Relaxed surfaces of OsP4Si2 (Cm)

Miller indices refer to the conventional cell with roughly a = 6.5 Å, b = 7.2 Å, c = 5.4 Å, beta = 118.0°. A slab's termination, or an adsorbate's site, needn't be the most stable one. Unless it was free, the lattice is the bulk crystal's, which may come from another functional.

A (001) slab (6 Os, 24 P and 12 Si atoms), relaxed in r2SCAN with the first 14 atoms held:
42
Lattice="6.4825 0 0 0 7.2859 0 0 0 27.9577" pbc="T T F"
P 1.694 0 12.052
P 4.935 3.643 12.052
Os 3.99 0 12.691
Os 0.749 3.643 12.691
P 6.37 0 13.419
P 3.129 3.643 13.419
Si 3.585 1.604 14.382
Si 0.344 2.039 14.382
Si 0.344 5.247 14.382
Si 3.585 5.682 14.382
P 1.948 1.672 15.906
P 5.189 1.971 15.906
P 5.189 5.315 15.906
P 1.948 5.614 15.906
P 1.043 4.731 7.448
P 4.285 6.198 7.448
Os 3.25 4.095 7.932
Os 0.009 6.834 7.932
P 2.415 0.109 8.398
P 5.657 3.534 8.398
Si 6.075 1.446 9.4
Si 2.834 2.197 9.4
Si 2.809 5.468 9.641
Si 6.05 5.461 9.641
P 4.421 1.678 10.954
P 1.18 1.965 10.954
P 1.189 5.32 11.128
P 4.431 5.609 11.128
P 5.699 0.001 16.928
P 2.458 3.642 16.928
Os 1.582 0 17.506
Os 4.823 3.643 17.506
P 3.816 0 18.252
P 0.574 3.643 18.252
Si 1.173 1.666 19.256
Si 4.414 1.977 19.256
Si 4.414 5.309 19.256
Si 1.173 5.62 19.256
P 5.992 1.112 20.705
P 2.751 2.531 20.705
P 2.751 4.754 20.705
P 5.992 6.175 20.705

A (010) slab (8 Os, 32 P and 16 Si atoms), relaxed in r2SCAN:
56
Lattice="6.4825 0 0 1.5362 9.724 0 0 0 28.9519" pbc="T T F"
P 5.716 9.062 7.137
P 2.204 0.534 7.319
Os 6.428 0.039 7.438
Si 4.504 3.183 8.523
P 3.583 6.574 8.753
Si 1.957 8.093 8.923
P 6.066 1.605 8.983
P 2.911 1.64 9.129
Si 5.166 8.128 9.206
P 6.809 6.677 9.366
Si 1.227 2.999 9.562
P 4.874 4.127 10.685
P 3.114 5.573 10.711
Os 0.782 4.887 10.771
Os 3.238 0.061 10.916
P 5.527 0.616 10.94
P 2.451 9.068 10.926
Si 1.182 3.2 12.442
Si 5.201 8.055 12.44
P 2.828 1.694 12.536
P 6.85 6.536 12.499
P 6.06 1.679 12.845
Si 4.44 3.225 12.809
P 3.605 6.519 12.759
Si 1.981 8.05 12.91
Os 4.035 4.893 14.427
P 6.33 5.54 14.449
Os 0.026 0.031 14.525
P 2.321 0.678 14.503
P 1.657 4.17 14.462
P 5.666 9.032 14.49
Si 4.454 3.188 16.042
P 3.587 6.541 16.107
Si 1.967 8.087 16.143
P 6.078 1.657 16.192
P 6.837 6.556 16.416
P 2.841 1.674 16.452
Si 1.192 3.193 16.512
Si 5.191 8.062 16.51
P 4.924 4.206 18.026
Os 7.248 4.923 18.036
P 3.054 5.478 18.011
Os 3.255 0.025 18.181
P 5.587 0.711 18.241
P 2.401 8.989 18.267
Si 5.236 7.861 19.389
P 2.8 1.815 19.586
Si 1.157 3.266 19.746
P 6.92 6.502 19.823
Si 4.43 3.231 20.029
P 3.593 6.467 19.969
P 6.056 1.712 20.199
Si 2.031 8.045 20.429
Os 3.955 4.901 21.514
P 6.213 5.396 21.633
P 1.707 4.2 21.815

A (100) slab (4 Os, 16 P and 8 Si atoms), relaxed in r2SCAN with the first 14 atoms held:
28
Lattice="5.4548 0 0 0 7.2859 0 0 0 24.0371" pbc="T T F"
P 1.026 3.643 10.079
P 3.778 1.672 10.153
P 3.778 5.614 10.153
Os 5.441 0 10.516
Si 1.677 1.604 10.922
Si 1.677 5.682 10.922
P 4.443 3.643 11.069
P 5.011 0 12.968
P 2.308 1.971 13.042
P 2.308 5.315 13.042
Os 3.971 3.643 13.405
Si 0.208 2.039 13.811
Si 0.208 5.247 13.811
P 2.974 0 13.958
P 2.378 0 7.209
P 5.26 1.977 7.327
P 5.26 5.309 7.327
Os 1.282 3.643 7.838
Si 3.079 2.015 7.978
Si 3.079 5.271 7.978
P 0.449 0 8.225
P 3.546 3.643 15.76
P 0.883 1.686 16.03
P 0.883 5.6 16.03
Os 2.59 0 16.145
Si 4.154 1.608 16.558
Si 4.154 5.678 16.558
P 1.629 3.643 16.856

A (021) slab (4 Os, 16 P and 8 Si atoms), relaxed in r2SCAN with the first 14 atoms held:
28
Lattice="6.1237 0 0 -0.8131 6.4313 0 0 0 24.334" pbc="T T F"
Si 4.65 1.016 10.105
P 0.943 5.72 10.34
Si 3.984 4.199 10.454
Os 1.738 3.506 10.723
P 5.614 2.788 11.074
P 2.615 1.218 11.16
P 5.029 5.981 11.313
Si 2.076 3.957 13.021
P 5.306 2.23 13.256
Si 2.223 0.709 13.37
Os 6.101 0.017 13.639
P 3.04 5.73 13.989
P 0.041 4.16 14.075
P 3.269 2.491 14.229
Si 0.328 4.519 6.975
P 3.5 2.7 7.401
Os 4.332 0.605 7.92
Si 0.39 1.244 7.896
P 4.408 4.66 8.13
P 1.251 6.223 8.143
P 1.522 3.099 8.345
Si 0.332 0.406 15.992
P 2.724 5.222 16.25
Si -0.316 3.671 16.302
Os 3.535 2.86 16.422
P 1.367 2.249 16.572
P 4.429 0.776 16.968
P 0.722 5.411 17.26
